Relaxed point defects in B3As2P (Cmc21)

Each is one defect in a periodic cell, named by the atoms that it adds and removes. Nearby atoms may have rearranged, and its site needn't be the most stable one. Unless it was free, the lattice is the bulk crystal's, which may come from another functional.

One P vacancy (As24B36P11, charge -3), loosely relaxed in r2SCAN:
71
Lattice="4.9587 8.5882 0 4.9587 -8.5882 0 0 0 -10.9587" pbc="T T T"
B 3.415 -1.909 -10.945
B 6.594 -1.876 -10.914
B 8.74 1.644 -10.941
B 3.359 3.853 -10.932
B 6.487 3.891 -10.926
As 3.335 -3.898 -10.304
As 6.531 -3.919 -10.287
As 1.659 -0.935 -10.337
P 4.988 -0.936 -10.309
As 8.362 -0.838 -10.286
As 3.301 1.883 -10.333
As 6.675 1.941 -10.31
P 4.922 4.815 -10.3
B 4.87 -6.583 -8.298
B 4.963 -0.879 -8.316
B 4.944 4.85 -8.312
B 3.367 -3.856 -8.226
B 6.531 -3.872 -8.22
B 1.576 -0.977 -8.247
B 8.34 -0.99 -8.223
B 3.349 1.863 -8.245
B 6.534 1.876 -8.23
P 4.935 -4.822 -7.578
As 3.315 -1.895 -7.575
As 6.603 -1.916 -7.57
P 4.949 0.939 -7.587
As 1.571 0.99 -7.62
As 8.278 0.975 -7.557
As 3.31 3.818 -7.562
As 6.585 3.823 -7.561
P 4.957 6.664 -7.576
B 4.948 -4.834 -5.59
B 4.96 0.882 -5.586
B 4.957 6.605 -5.582
B 3.375 -1.872 -5.487
B 6.545 -1.877 -5.475
B 1.582 0.987 -5.521
B 8.311 0.982 -5.486
B 3.365 3.851 -5.481
B 6.535 3.856 -5.479
P 4.955 -6.665 -4.872
As 3.318 -3.823 -4.811
As 6.575 -3.832 -4.791
As 1.633 -0.963 -4.827
As 8.28 -0.955 -4.796
P 4.96 -0.932 -4.832
As 3.32 1.899 -4.828
As 6.593 1.9 -4.801
P 4.948 4.793 -4.827
B 4.98 -6.627 -2.928
B 4.969 -0.881 -2.831
B 3.389 1.87 -2.753
B 4.943 4.852 -2.831
B 3.369 -3.875 -2.733
B 6.518 -3.871 -2.69
B 1.592 -1.004 -2.749
B 8.337 -0.977 -2.702
B 6.563 1.874 -2.717
P 4.924 -4.875 -2.079
As 3.338 -1.913 -2.066
As 1.659 0.947 -2.093
P 4.975 0.932 -2.077
As 3.316 3.819 -2.058
As 6.574 3.831 -2.056
P 4.962 6.663 -2.077
As 6.603 -1.904 -2.041
As 8.345 1.01 -2.028
B 4.596 -5.413 -0.136
B 5.003 0.888 -0.084
B 1.638 0.982 -0.095
B 4.964 6.619 -0.08

One P vacancy (As24B36P11, charge -1), loosely relaxed in r2SCAN:
71
Lattice="4.9587 8.5882 0 4.9587 -8.5882 0 0 0 -10.9587" pbc="T T T"
B 3.351 3.875 -10.956
As 3.302 -3.814 -10.324
As 6.57 -3.834 -10.322
P 4.916 -0.903 -10.32
As 8.279 -0.937 -10.317
As 6.572 1.908 -10.32
P 4.95 4.806 -10.315
As 1.498 -0.798 -10.224
As 3.138 1.942 -10.215
B 0.959 1.385 -10.066
B 5.236 -6.75 -8.463
B 3.434 -3.921 -8.257
B 4.97 -0.891 -8.331
B 4.99 4.826 -8.325
B 6.58 -3.865 -8.248
B 1.621 -1.057 -8.174
B 8.364 -1.017 -8.245
B 6.611 1.843 -8.248
B 3.442 1.866 -8.173
P 5.043 -4.894 -7.668
As 8.406 0.949 -7.655
As 3.37 -1.963 -7.57
As 6.614 -1.912 -7.584
P 5.021 0.917 -7.578
As 3.36 3.816 -7.552
As 6.634 3.795 -7.582
P 4.981 6.625 -7.563
As 1.753 0.882 -7.447
B 4.997 -4.889 -5.642
B 4.989 0.869 -5.588
B 4.972 6.585 -5.58
B 3.397 -1.895 -5.495
B 6.555 -1.88 -5.5
B 8.38 0.983 -5.542
B 3.393 3.846 -5.481
B 6.56 3.842 -5.5
B 1.635 0.959 -5.424
P 4.991 -6.679 -4.85
As 3.353 -3.849 -4.853
As 6.606 -3.839 -4.845
As 1.652 -0.992 -4.805
As 8.299 -0.967 -4.848
P 4.969 -0.941 -4.843
As 3.353 1.896 -4.8
As 6.624 1.886 -4.845
P 4.973 4.781 -4.833
B 4.98 -6.615 -2.877
B 6.543 -3.853 -2.762
B 3.371 -3.849 -2.764
B 8.336 -0.989 -2.766
B 4.941 -0.87 -2.847
B 6.538 1.868 -2.755
B 4.952 4.848 -2.84
B 1.57 -0.968 -2.744
B 3.343 1.867 -2.736
P 4.95 -4.792 -2.122
As 3.298 -1.882 -2.087
As 6.581 -1.891 -2.107
P 4.929 0.943 -2.094
As 8.285 0.971 -2.107
As 3.317 3.82 -2.078
As 6.589 3.824 -2.1
P 4.959 6.666 -2.095
As 1.599 0.972 -2.002
B 4.935 -4.78 -0.187
B 4.854 0.908 -0.096
B 8.274 0.994 -0.083
B 4.939 6.632 -0.099
B 3.299 -1.776 -0.009
B 6.496 -1.838 -0.039
B 6.523 3.865 -0.022

One P vacancy (As24B36P11, charge -2, atomic moments summing to 0.6 μB), relaxed in r2SCAN:
71
Lattice="4.9587 8.5882 0 4.9587 -8.5882 0 0 0 -10.9587" pbc="T T T"
B 8.464 1.055 -10.925
As 3.366 -3.868 -10.305
As 6.61 -3.872 -10.313
As 1.686 -0.953 -10.296
P 4.994 -0.951 -10.326
As 8.337 -0.939 -10.316
As 3.339 1.849 -10.293
As 6.637 1.876 -10.312
P 4.99 4.777 -10.32
B 4.647 -6.476 -10.207
B 4.943 -6.594 -8.463
B 4.987 -0.896 -8.331
B 4.984 4.831 -8.333
B 3.401 -3.866 -8.231
B 6.568 -3.874 -8.236
B 1.615 -1.022 -8.241
B 8.363 -1.006 -8.24
B 6.569 1.849 -8.233
B 3.424 1.859 -8.24
P 4.982 -4.821 -7.598
As 3.349 -1.911 -7.566
As 6.626 -1.92 -7.573
P 4.987 0.914 -7.578
As 1.632 0.965 -7.631
As 8.322 0.955 -7.585
As 3.351 3.809 -7.572
As 6.618 3.805 -7.572
P 4.988 6.642 -7.588
B 4.981 -4.861 -5.606
B 4.985 0.862 -5.588
B 4.986 6.589 -5.595
B 3.399 -1.885 -5.489
B 6.57 -1.886 -5.488
B 1.593 0.988 -5.537
B 8.358 0.98 -5.509
B 3.398 3.842 -5.494
B 6.568 3.838 -5.49
P 4.976 -6.669 -4.855
As 3.352 -3.838 -4.824
As 6.611 -3.844 -4.822
As 1.656 -0.965 -4.838
As 8.311 -0.968 -4.826
P 4.983 -0.947 -4.836
As 3.336 1.885 -4.833
As 6.619 1.881 -4.823
P 4.982 4.779 -4.841
B 4.996 -6.626 -2.886
B 1.606 -0.968 -2.761
B 4.981 -0.892 -2.839
B 3.362 1.837 -2.754
B 4.978 4.834 -2.845
B 3.409 -3.872 -2.739
B 6.558 -3.875 -2.735
B 8.359 -0.994 -2.74
B 6.569 1.846 -2.74
P 4.984 -4.84 -2.08
As 3.338 -1.907 -2.086
As 6.62 -1.916 -2.082
P 4.968 0.923 -2.095
As 8.333 0.967 -2.061
As 3.346 3.797 -2.087
As 6.616 3.805 -2.088
P 4.993 6.654 -2.103
As 1.616 0.964 -1.986
B 5.003 -4.999 -0.073
B 4.984 0.872 -0.098
B 5.004 6.605 -0.109
B 3.402 -1.893 -0.005
B 6.587 -1.89 -0.001
B 3.399 3.818 -0.009
B 6.571 3.834 -0.005

One As vacancy (As23B36P12, charge -1, atomic moments summing to 1 μB), loosely relaxed in r2SCAN:
71
Lattice="4.9587 8.5882 0 4.9587 -8.5882 0 0 0 -10.9587" pbc="T T T"
B 6.542 -1.874 -10.956
B 6.545 3.853 -10.954
B 3.369 -1.864 -10.949
B 1.579 1 -10.949
P 4.945 -6.652 -10.298
As 3.327 -3.819 -10.289
As 6.594 -3.83 -10.295
As 8.284 -0.961 -10.296
As 1.631 -0.948 -10.265
P 4.958 -0.93 -10.309
As 3.325 1.897 -10.278
As 6.594 1.895 -10.289
P 4.959 4.791 -10.303
B 4.819 -6.521 -8.394
B 4.961 -0.875 -8.316
B 3.484 1.915 -8.273
B 4.961 4.849 -8.313
B 6.546 -3.856 -8.216
B 3.384 -3.846 -8.21
B 1.587 -1.053 -8.23
B 8.336 -0.987 -8.217
B 6.563 1.854 -8.207
P 4.976 -4.811 -7.575
As 3.314 -1.862 -7.552
As 6.597 -1.901 -7.562
P 4.959 0.939 -7.579
As 8.32 0.967 -7.563
As 3.301 3.787 -7.559
As 6.599 3.82 -7.561
P 4.963 6.687 -7.556
B 4.965 -4.855 -5.585
B 4.96 0.88 -5.587
B 4.96 6.601 -5.575
B 3.372 -1.869 -5.48
B 6.543 -1.872 -5.482
B 8.343 0.993 -5.488
B 3.37 3.844 -5.487
B 6.545 3.854 -5.483
B 1.581 0.972 -5.372
P 4.97 -6.667 -4.843
As 3.328 -3.824 -4.825
As 6.594 -3.829 -4.822
As 1.631 -0.962 -4.824
As 8.285 -0.96 -4.823
P 4.956 -0.93 -4.835
As 3.312 1.889 -4.843
As 6.596 1.899 -4.825
P 4.955 4.787 -4.837
B 4.952 -6.601 -2.838
B 4.956 -0.878 -2.84
B 4.955 4.845 -2.841
B 3.374 -3.852 -2.743
B 6.542 -3.854 -2.743
B 1.582 -0.998 -2.733
B 8.332 -0.992 -2.744
B 3.376 1.869 -2.746
B 6.542 1.869 -2.745
P 4.957 -4.79 -2.093
As 3.323 -1.899 -2.072
As 6.593 -1.901 -2.078
P 4.959 0.932 -2.093
As 1.631 0.961 -2.07
As 8.281 0.962 -2.08
As 3.325 3.822 -2.081
As 6.593 3.822 -2.078
P 4.958 6.655 -2.088
B 4.959 -4.844 -0.103
B 4.959 0.879 -0.101
B 4.963 6.606 -0.093
B 8.332 0.989 -0.006
B 3.374 3.849 -0.001

One As vacancy (As23B36P12, charge -2, atomic moments summing to 0.5 μB), loosely relaxed in r2SCAN:
71
Lattice="4.9587 8.5882 0 4.9587 -8.5882 0 0 0 -10.9587" pbc="T T T"
B 3.372 -1.868 -10.957
B 6.542 -1.871 -10.953
B 8.335 0.986 -10.956
B 3.373 3.849 -10.952
B 6.545 3.849 -10.946
P 4.954 -6.655 -10.289
As 3.328 -3.819 -10.28
As 6.592 -3.829 -10.289
As 1.632 -0.962 -10.281
As 8.287 -0.963 -10.29
P 4.956 -0.933 -10.302
As 3.32 1.894 -10.271
As 6.595 1.89 -10.278
P 4.957 4.79 -10.296
B 4.829 -6.525 -8.382
B 1.59 -1.111 -8.273
B 4.958 -0.878 -8.309
B 3.484 1.914 -8.266
B 4.95 4.837 -8.304
B 6.546 -3.861 -8.21
B 3.395 -3.849 -8.198
B 8.343 -0.993 -8.21
B 6.564 1.847 -8.193
P 4.975 -4.82 -7.568
As 3.307 -1.87 -7.554
As 6.596 -1.903 -7.554
P 4.955 0.938 -7.572
As 8.33 0.964 -7.554
As 6.6 3.818 -7.553
P 4.972 6.671 -7.562
As 3.3 3.779 -7.549
B 4.962 -4.858 -5.579
B 4.949 0.889 -5.577
B 4.971 6.609 -5.577
B 3.362 -1.855 -5.479
B 6.541 -1.866 -5.473
B 1.574 1.006 -5.496
B 8.354 1.002 -5.479
B 3.372 3.84 -5.477
B 6.547 3.855 -5.473
P 5.004 -6.678 -4.853
As 1.628 -0.898 -4.858
As 3.33 -3.815 -4.824
As 6.592 -3.829 -4.821
As 8.29 -0.954 -4.823
P 4.951 -0.923 -4.833
As 3.274 1.878 -4.85
As 6.597 1.897 -4.817
P 4.956 4.793 -4.837
B 4.94 -6.59 -2.854
B 1.58 -0.995 -2.755
B 4.953 -0.872 -2.837
B 4.955 4.846 -2.84
B 6.541 -3.855 -2.739
B 3.374 -3.848 -2.742
B 8.335 -0.988 -2.743
B 3.382 1.876 -2.749
B 6.54 1.869 -2.734
P 4.954 -4.791 -2.089
As 3.315 -1.895 -2.079
As 6.594 -1.899 -2.079
P 4.954 0.938 -2.085
As 1.629 0.966 -2.083
As 8.285 0.968 -2.073
As 3.326 3.822 -2.074
As 6.594 3.824 -2.073
P 4.964 6.657 -2.094
B 4.959 -4.844 -0.099
B 4.957 0.876 -0.092
B 4.959 6.6 -0.102
B 1.58 0.993 -0.001

One B vacancy (As24B35P12, charge -3), loosely relaxed in r2SCAN:
71
Lattice="4.9587 8.5882 0 4.9587 -8.5882 0 0 0 -10.9587" pbc="T T T"
B 3.343 -1.874 -10.931
B 6.536 -1.858 -10.94
B 8.368 1.023 -10.931
B 3.401 3.835 -10.934
B 6.549 3.847 -10.947
P 5.012 -6.678 -10.313
As 3.341 -3.822 -10.314
As 6.597 -3.83 -10.31
As 8.302 -0.954 -10.311
As 1.625 -0.876 -10.321
P 4.933 -0.917 -10.319
As 3.217 1.871 -10.324
As 6.588 1.88 -10.313
P 4.957 4.793 -10.32
B 4.948 -6.598 -8.342
B 4.95 -0.876 -8.322
B 4.957 4.845 -8.328
B 3.381 -3.858 -8.233
B 6.544 -3.858 -8.226
B 1.585 -1.016 -8.238
B 8.341 -0.996 -8.228
B 3.389 1.877 -8.243
B 6.543 1.86 -8.233
P 4.961 -4.8 -7.579
As 3.316 -1.906 -7.565
As 6.593 -1.902 -7.566
P 4.954 0.937 -7.579
As 1.64 0.954 -7.567
As 8.289 0.962 -7.567
As 3.329 3.815 -7.568
As 6.596 3.816 -7.57
P 4.971 6.652 -7.578
B 4.962 -4.848 -5.588
B 4.962 0.875 -5.588
B 4.96 6.598 -5.585
B 3.377 -1.875 -5.486
B 6.543 -1.871 -5.479
B 1.586 0.988 -5.499
B 8.336 0.989 -5.489
B 3.376 3.853 -5.487
B 6.544 3.85 -5.484
P 4.963 -6.661 -4.835
As 3.328 -3.824 -4.815
As 6.594 -3.828 -4.812
As 1.635 -0.963 -4.817
As 8.287 -0.961 -4.811
P 4.955 -0.932 -4.826
As 3.321 1.898 -4.818
As 6.594 1.891 -4.814
P 4.957 4.79 -4.83
B 4.984 -6.616 -2.861
B 1.579 -0.967 -2.753
B 4.949 -0.875 -2.827
B 3.345 1.856 -2.754
B 4.955 4.844 -2.834
B 3.381 -3.853 -2.731
B 6.543 -3.856 -2.727
B 8.339 -0.992 -2.727
B 6.542 1.859 -2.729
P 4.962 -4.812 -2.085
As 3.307 -1.893 -2.061
As 6.59 -1.898 -2.066
P 4.939 0.942 -2.079
As 8.306 0.97 -2.063
As 3.327 3.809 -2.065
As 6.595 3.818 -2.073
P 4.974 6.657 -2.082
As 1.623 0.96 -1.979
B 4.949 -4.875 -0.081
B 4.926 0.909 -0.076
B 4.99 6.591 -0.081

One B vacancy (As24B35P12, charge -2, atomic moments summing to 0.6 μB), loosely relaxed in r2SCAN:
71
Lattice="4.9587 8.5882 0 4.9587 -8.5882 0 0 0 -10.9587" pbc="T T T"
B 3.365 -1.857 -10.95
B 6.542 -1.878 -10.951
B 3.38 3.83 -10.954
B 6.546 3.852 -10.954
B 8.334 1.019 -10.94
P 4.963 -6.698 -10.298
As 3.333 -3.828 -10.307
As 6.593 -3.845 -10.307
As 8.283 -0.953 -10.307
As 1.645 -0.911 -10.287
P 4.958 -0.926 -10.314
As 3.268 1.835 -10.308
As 6.583 1.889 -10.304
P 4.963 4.793 -10.313
B 4.936 -6.602 -8.332
B 4.959 -0.88 -8.32
B 4.959 4.845 -8.325
B 3.376 -3.857 -8.23
B 6.543 -3.865 -8.225
B 1.588 -1.006 -8.224
B 8.333 -0.996 -8.227
B 3.397 1.867 -8.235
B 6.542 1.865 -8.226
P 4.956 -4.799 -7.577
As 3.324 -1.903 -7.56
As 6.594 -1.91 -7.561
P 4.961 0.932 -7.57
As 1.637 0.965 -7.562
As 8.282 0.959 -7.56
As 3.33 3.815 -7.568
As 6.595 3.819 -7.563
P 4.963 6.655 -7.578
B 4.961 -4.846 -5.587
B 4.964 0.876 -5.581
B 4.96 6.603 -5.585
B 3.378 -1.871 -5.483
B 6.544 -1.873 -5.477
B 1.585 0.993 -5.496
B 8.333 0.99 -5.485
B 3.376 3.853 -5.489
B 6.544 3.854 -5.48
P 4.959 -6.659 -4.837
As 3.328 -3.822 -4.816
As 6.594 -3.83 -4.815
As 1.635 -0.96 -4.821
As 8.285 -0.96 -4.813
P 4.959 -0.932 -4.825
As 3.323 1.899 -4.82
As 6.594 1.896 -4.813
P 4.956 4.794 -4.832
B 4.979 -6.617 -2.862
B 1.583 -0.962 -2.755
B 4.955 -0.874 -2.828
B 3.352 1.857 -2.757
B 4.956 4.85 -2.836
B 3.38 -3.851 -2.733
B 6.543 -3.857 -2.733
B 8.334 -0.986 -2.732
B 6.541 1.866 -2.732
P 4.963 -4.81 -2.091
As 3.312 -1.888 -2.072
As 6.593 -1.901 -2.073
P 4.946 0.943 -2.082
As 8.298 0.974 -2.069
As 3.326 3.812 -2.076
As 6.594 3.823 -2.076
P 4.97 6.669 -2.092
As 1.625 0.974 -1.99
B 4.96 -4.887 -0.091
B 4.951 0.898 -0.083
B 4.972 6.627 -0.098

One interstitial P atom (As24B36P13, charge +1), loosely relaxed in r2SCAN:
73
Lattice="4.9587 8.5882 0 4.9587 -8.5882 0 0 0 -10.9587" pbc="T T T"
B 1.588 1.008 -10.955
B 8.351 0.987 -10.957
B 6.542 -1.857 -10.946
B 6.556 3.856 -10.946
P 4.963 -6.645 -10.303
As 3.325 -3.803 -10.296
As 6.603 -3.817 -10.301
As 8.294 -0.961 -10.303
As 1.64 -0.95 -10.302
P 4.953 -0.917 -10.314
As 3.329 1.916 -10.3
As 6.605 1.895 -10.283
P 4.965 4.781 -10.305
B 4.949 -6.605 -8.295
B 4.944 -0.867 -8.332
B 4.969 4.827 -8.327
B 6.547 -3.859 -8.241
B 3.372 -3.839 -8.23
B 1.587 -0.981 -8.228
B 8.34 -1.004 -8.193
B 3.381 1.881 -8.225
B 6.571 1.854 -8.187
P 4.956 -4.773 -7.597
As 3.319 -1.888 -7.563
As 6.564 -1.913 -7.607
P 4.963 0.938 -7.574
As 1.641 0.975 -7.565
As 3.328 3.829 -7.562
As 6.61 3.815 -7.566
P 4.983 6.633 -7.598
As 8.306 0.933 -7.468
B 4.958 -4.743 -5.631
B 6.391 -1.926 -5.57
B 4.966 0.891 -5.586
B 5.045 6.507 -5.636
B 3.336 -1.835 -5.488
B 1.581 1.048 -5.492
B 6.578 3.843 -5.499
B 3.389 3.856 -5.484
B 8.368 1.181 -5.344
P 5.025 -6.458 -4.854
As 3.32 -3.781 -4.823
As 6.561 -3.843 -4.824
As 8.184 -1.666 -4.823
As 1.598 -0.92 -4.814
P 4.925 -0.907 -4.835
As 3.331 1.914 -4.822
As 6.569 1.944 -4.802
P 5.024 4.735 -4.836
P 9.021 0.132 -3.847
B 8.34 -1.463 -2.871
B 5.023 -6.438 -2.842
B 4.952 -0.843 -2.846
B 5.002 4.81 -2.842
B 3.379 -3.814 -2.742
B 6.543 -3.807 -2.735
B 1.573 -0.972 -2.741
B 3.358 1.894 -2.744
B 6.466 1.958 -2.75
P 4.986 -4.694 -2.064
As 3.319 -1.867 -2.077
As 6.558 -1.884 -2.057
As 1.62 0.996 -2.072
P 4.941 0.961 -2.085
As 8.233 1.269 -2.07
As 3.328 3.845 -2.086
As 6.603 3.855 -2.059
P 5.024 6.575 -2.064
B 4.963 -4.822 -0.084
B 4.962 0.891 -0.096
B 4.976 6.59 -0.083
B 3.376 -1.857 -0.005
B 3.379 3.862 -0.009

One interstitial P atom (As24B36P13, charge +3), loosely relaxed in r2SCAN:
73
Lattice="4.9587 8.5882 0 4.9587 -8.5882 0 0 0 -10.9587" pbc="T T T"
B 3.362 -1.862 -10.952
B 3.362 3.854 -10.958
B 1.579 0.99 -10.949
B 8.321 0.999 -10.898
B 6.53 3.861 -10.891
P 4.96 -6.656 -10.302
As 3.32 -3.809 -10.292
As 6.595 -3.812 -10.296
As 1.617 -0.963 -10.299
As 8.27 -0.97 -10.291
P 4.951 -0.93 -10.315
As 3.313 1.906 -10.3
As 6.57 1.897 -10.282
P 4.929 4.807 -10.297
B 4.953 -6.6 -8.317
B 4.951 -0.878 -8.331
B 4.935 4.857 -8.312
B 3.365 -3.848 -8.219
B 6.539 -3.845 -8.225
B 1.566 -0.99 -8.229
B 8.32 -0.99 -8.218
B 3.362 1.879 -8.23
B 6.529 1.875 -8.209
P 4.958 -4.785 -7.598
As 3.31 -1.885 -7.585
As 6.581 -1.896 -7.574
P 4.937 0.929 -7.598
As 1.63 0.96 -7.583
As 8.276 0.966 -7.58
As 3.312 3.827 -7.57
As 6.576 3.833 -7.583
P 4.946 6.665 -7.579
B 4.974 -4.831 -5.609
B 4.892 0.85 -5.619
B 4.949 6.614 -5.596
B 6.527 -1.862 -5.503
B 3.357 -1.804 -5.516
B 1.602 0.973 -5.514
B 8.324 0.973 -5.501
B 3.359 3.853 -5.501
B 6.508 3.872 -5.508
P 4.988 -6.674 -4.904
As 3.317 -3.756 -4.922
P 4.945 -0.93 -4.851
As 6.523 1.874 -4.922
P 4.93 4.806 -4.861
As 6.594 -3.809 -4.847
As 1.615 -0.956 -4.835
As 8.267 -0.969 -4.846
As 3.305 1.909 -4.836
P 8.213 2.873 -3.344
B 4.956 -0.884 -2.863
B 4.895 4.883 -2.889
B 5.003 -6.608 -2.848
B 3.396 -3.826 -2.754
B 6.577 -3.818 -2.782
B 1.565 -1.003 -2.764
B 8.318 -1.043 -2.787
B 3.365 1.876 -2.766
B 6.508 1.856 -2.766
As 3.313 -1.852 -2.059
As 6.584 -1.896 -2.08
As 1.66 0.929 -2.052
P 4.922 0.907 -2.082
As 3.314 3.818 -2.072
P 4.944 6.664 -2.09
P 5.068 -4.74 -2.03
As 8.278 0.836 -1.987
As 6.445 3.896 -1.988
B 4.958 -4.84 -0.064
B 4.944 0.881 -0.097
B 4.946 6.609 -0.101
B 6.533 -1.866 -0.007

One interstitial P atom (As24B36P13, charge -1), loosely relaxed in r2SCAN:
73
Lattice="4.9587 8.5882 0 4.9587 -8.5882 0 0 0 -10.9587" pbc="T T T"
B 6.545 3.887 -10.952
B 8.331 1.095 -10.825
P 4.974 -6.603 -10.255
As 3.324 -3.788 -10.295
As 6.607 -3.79 -10.313
As 1.649 -0.925 -10.31
P 4.954 -0.902 -10.325
As 8.288 -0.907 -10.267
As 3.325 1.928 -10.308
P 4.958 4.809 -10.324
As 6.575 1.943 -10.239
B 4.973 4.814 -8.355
B 4.965 -6.597 -8.275
B 4.95 -0.87 -8.344
B 3.377 -3.85 -8.222
B 6.546 -3.862 -8.246
B 1.604 -0.981 -8.25
B 8.349 -1.012 -8.187
B 3.38 1.874 -8.227
B 6.554 1.86 -8.175
P 4.961 -4.783 -7.569
As 3.33 -1.895 -7.558
As 6.567 -1.916 -7.614
P 4.965 0.929 -7.561
As 3.331 3.822 -7.57
P 5.012 6.613 -7.645
As 8.3 0.936 -7.479
As 1.641 0.967 -7.549
As 6.61 3.804 -7.543
B 5.123 6.38 -5.761
B 4.944 -4.821 -5.601
B 6.427 -1.989 -5.604
B 4.977 0.857 -5.569
B 3.358 -1.856 -5.477
B 1.558 1.007 -5.476
B 3.392 3.799 -5.495
B 6.586 3.787 -5.472
B 8.327 1.161 -5.403
As 8.266 -1.982 -4.885
P 5.046 4.692 -4.868
P 4.966 -6.54 -4.827
As 6.541 -3.901 -4.843
As 3.324 -3.81 -4.82
As 1.568 -0.97 -4.835
P 4.974 -0.95 -4.843
As 3.322 1.865 -4.826
As 6.59 1.904 -4.779
P 8.903 -0.132 -4.201
B 4.948 4.919 -2.872
B 4.964 -6.512 -2.817
B 6.55 -3.78 -2.761
B 4.963 -0.839 -2.848
B 3.377 -3.813 -2.738
B 1.572 -0.957 -2.748
B 3.369 1.907 -2.749
B 6.527 1.943 -2.701
B 8.33 -0.738 -2.505
P 4.98 -4.711 -2.072
As 3.321 -1.858 -2.093
As 6.616 -1.815 -2.087
As 1.623 1.006 -2.094
P 4.955 0.974 -2.09
As 3.326 3.873 -2.118
As 6.576 3.892 -2.069
P 4.943 6.729 -2.052
As 8.268 1.161 -1.885
B 4.968 -4.801 -0.083
B 4.964 0.907 -0.1
B 4.969 6.635 -0.074
B 3.377 -1.84 -0.019
B 6.547 -1.827 -0.002
B 1.575 1.028 -0.007
B 3.379 3.88 -0.033

One interstitial P atom (As24B36P13, charge -3), loosely relaxed in r2SCAN:
73
Lattice="4.9587 8.5882 0 4.9587 -8.5882 0 0 0 -10.9587" pbc="T T T"
B 6.442 3.833 -10.751
P 4.951 -6.672 -10.361
P 4.94 -0.952 -10.363
As 3.305 -3.858 -10.277
As 6.566 -3.834 -10.32
As 1.623 -0.981 -10.341
As 8.263 -0.957 -10.312
As 3.31 1.886 -10.329
As 6.562 1.87 -10.329
P 4.878 4.799 -10.228
B 4.967 -6.619 -8.371
B 4.954 -0.89 -8.377
B 1.576 -1.006 -8.253
B 3.38 1.855 -8.25
B 6.538 1.871 -8.255
B 4.927 4.851 -8.291
B 3.369 -3.879 -8.22
B 6.544 -3.877 -8.243
B 8.332 -1.003 -8.237
P 4.972 -4.819 -7.618
As 3.331 -1.899 -7.609
As 6.59 -1.916 -7.581
As 1.64 0.944 -7.588
P 4.964 0.9 -7.622
As 8.287 0.952 -7.608
As 3.333 3.808 -7.552
P 4.958 6.646 -7.567
As 6.571 3.817 -7.532
B 5.02 -4.867 -5.651
B 4.949 0.808 -5.663
B 3.413 -1.816 -5.557
B 8.363 0.944 -5.55
B 4.991 6.571 -5.577
B 6.562 -1.889 -5.494
B 1.579 0.991 -5.504
B 3.428 3.833 -5.478
As 3.481 -3.73 -4.951
P 4.937 -6.651 -4.856
P 4.97 -0.938 -4.865
As 6.585 1.729 -4.914
As 3.348 1.879 -4.851
As 6.632 -3.857 -4.834
As 1.647 -0.969 -4.849
As 8.306 -0.98 -4.842
B 6.656 3.796 -4.833
P 4.986 4.781 -4.748
P 7.249 3.423 -3.067
B 3.698 -3.784 -2.951
B 4.96 -6.606 -2.868
B 4.942 -0.862 -2.875
B 6.604 1.644 -2.854
B 6.592 -3.879 -2.751
B 1.57 -1.017 -2.771
B 8.308 -0.968 -2.77
B 3.404 1.862 -2.766
B 4.74 4.971 -2.803
P 5.054 -4.797 -2.132
As 3.342 -1.93 -2.14
As 6.591 -1.904 -2.127
As 1.654 0.94 -2.126
P 4.99 0.914 -2.134
As 8.306 0.908 -2.099
As 3.304 3.809 -2.078
P 4.864 6.723 -2.112
As 6.347 4.622 -1.59
B 4.946 -4.863 -0.138
B 3.367 -1.908 -0.052
B 4.946 0.851 -0.149
B 4.926 6.604 -0.118
B 6.536 -1.876 -0.042
B 1.579 0.975 -0.042
B 8.322 0.979 -0.032
B 3.343 3.839 -0.002

One interstitial P atom (As24B36P13, charge +2, atomic moments summing to 0.6 μB), loosely relaxed in r2SCAN:
73
Lattice="4.9587 8.5882 0 4.9587 -8.5882 0 0 0 -10.9587" pbc="T T T"
B 1.581 0.991 -10.956
B 8.322 1.001 -10.909
B 6.522 3.867 -10.898
P 4.96 -6.653 -10.304
As 3.319 -3.81 -10.298
As 6.595 -3.812 -10.293
As 1.619 -0.963 -10.304
As 8.269 -0.966 -10.293
P 4.95 -0.931 -10.321
As 3.312 1.908 -10.305
As 6.57 1.902 -10.289
P 4.928 4.808 -10.296
B 4.951 -6.602 -8.317
B 4.948 -0.881 -8.338
B 4.932 4.856 -8.315
B 3.363 -3.85 -8.222
B 6.538 -3.846 -8.222
B 1.567 -0.992 -8.234
B 8.32 -0.992 -8.221
B 3.36 1.876 -8.236
B 6.526 1.87 -8.215
P 4.956 -4.786 -7.591
As 3.31 -1.889 -7.583
As 6.581 -1.897 -7.571
P 4.933 0.924 -7.602
As 1.63 0.956 -7.584
As 8.273 0.961 -7.575
As 3.311 3.825 -7.566
As 6.574 3.829 -7.582
P 4.946 6.663 -7.579
B 4.969 -4.836 -5.604
B 4.894 0.846 -5.631
B 4.948 6.608 -5.595
B 6.527 -1.865 -5.499
B 3.359 -1.82 -5.514
B 1.594 0.976 -5.518
B 8.323 0.972 -5.498
B 3.358 3.853 -5.495
B 6.508 3.861 -5.506
P 4.99 -6.677 -4.893
As 3.311 -3.769 -4.902
P 4.942 -0.93 -4.857
As 6.513 1.862 -4.913
P 4.933 4.801 -4.855
As 6.589 -3.812 -4.836
As 1.617 -0.958 -4.839
As 8.268 -0.97 -4.841
As 3.306 1.904 -4.838
P 8.213 2.854 -3.317
B 5.006 -6.581 -2.851
B 4.959 -0.873 -2.866
B 4.895 4.886 -2.877
B 6.578 -3.813 -2.763
B 1.567 -0.998 -2.765
B 8.317 -1.044 -2.777
B 3.37 1.876 -2.764
B 6.511 1.87 -2.772
B 3.39 -3.835 -2.722
As 6.587 -1.892 -2.084
As 3.315 -1.842 -2.074
As 1.667 0.928 -2.063
P 4.927 0.913 -2.086
As 3.314 3.825 -2.078
P 4.943 6.668 -2.093
P 5.069 -4.73 -2.028
As 8.288 0.839 -1.997
As 6.458 3.92 -1.992
B 4.965 -4.837 -0.064
B 4.944 0.881 -0.102
B 4.945 6.611 -0.104
B 3.364 -1.86 -0.005
B 6.534 -1.865 -0.011
B 3.363 3.858 -0.003
